Relaxed crystal structures

AlPaO4 (I41/a), relaxed in r2SCAN:
{"group": "I4_1/a", "origin": 2, "cell": {"a": 5.019, "c": 10.965}, "sites": [["Pa", "4a", 0, 0.25, 0.125], ["Al", "4b", 0, 0.25, 0.625], ["O", "16f", 0.1677, 0.0125, 0.2951]]}
